Computed properties of Sr3NiBi2O9 (P-3m1)

This crystal was modelled from Sr3ZnSb2O9 (P-3m1; itself a constructed crystal) by replacing Zn by Ni, then replacing Sb by Bi.

VASP relaxed the cell in r2SCAN, with PBE PAW potentials (O, Ni, Sr_sv, Bi_d), a 520 eV cutoff, Gaussian smearing of 0.1 eV. A copy was also relaxed with PBEsol (VASP) and the machine-learned potential MACE-MPA-0.

Computing times, on virtual CPUs of a shared Intel Xeon server
Method | k-points | One run
r2SCAN (VASP) | 7×7×5 | not given
r2SCAN (GPAW) | 7×7×5 | 5.7 min on 8 CPUs
PBEsol (VASP) | 7×7×5 | not given
revTPSS (VASP) | 7×7×5 | not given
r2SCAN-L (VASP) | 7×7×5 | not given
HSE06 (VASP) | 4×4×3 | not given
HSE03 (VASP) | 4×4×3 | not given
MACE-MPA-0 | n/a | under 1 s on 1 CPU
PBEsol+DMFT (w2dynamics) | 6×6×6 | not given
One run is the wall time to compute the 15-atom cell from scratch, at fixed geometry with those k-points, plus any analysis of its bands, orbitals and charges, which differs between methods. DMFT's k-points and times are for primitive cells, which can have fewer atoms, and one run covers its bands and all the iterations of its loop.

A machine-learned potential finds that this structure, once disturbed, distorts and gains at least 53 meV per atom. The properties listed below are for a state with no moment on Ni. The density of states is a broadened average over interpolated bands, and can be 20% or more from the value at the Fermi level itself.

The crystal is trigonal (P-3m1). Its primitive cell in extended XYZ format, in Å:
15
Lattice="5.7784 0 0 -2.8892 5.0042 0 0 0 7.1543" pbc="T T T"
O 2.889 0 0
O -1.445 2.502 0
O 1.445 2.502 0
O -1.529 4.219 4.687
O 4.418 0.785 2.468
O 0 1.571 4.687
O 2.889 3.433 2.468
O 1.529 4.219 4.687
O 1.36 0.785 2.468
Ni 0 0 3.577
Sr 0 0 0
Sr 0 3.336 2.479
Sr 2.889 1.668 4.676
Bi 0 3.336 5.848
Bi 2.889 1.668 1.306

Property | Method and value
Formation energy (eV/atom) | r2SCAN gives −1.906, PBEsol gives −1.778
Volume per atom (Å³) | r2SCAN gives 13.79, PBEsol gives 13.68, MACE-MPA-0 gives 14.48
Density of states within 0.4 eV of E_F (states/eV per atom) | r2SCAN gives 0.10, PBEsol gives 0.20

It has no band gap in r2SCAN, and the states at the Fermi level are mainly Ni d and O p. Dynamical mean-field theory (PBEsol+DMFT in w2dynamics; U = 8.9 eV and J = 0.93 eV on Ni d; a static U of 8 eV on O p) describes the paramagnet at 600 K. Such results depend on U and J, and some true Mott insulators stay metals. The paramagnet is a Fermi liquid. It has a mass enhancement of 1.6 and no large unscreened d moment.

At 0 K, MACE-MPA-0 finds it unstable, with imaginary vibration at the zone centre (down to 159i cm⁻¹).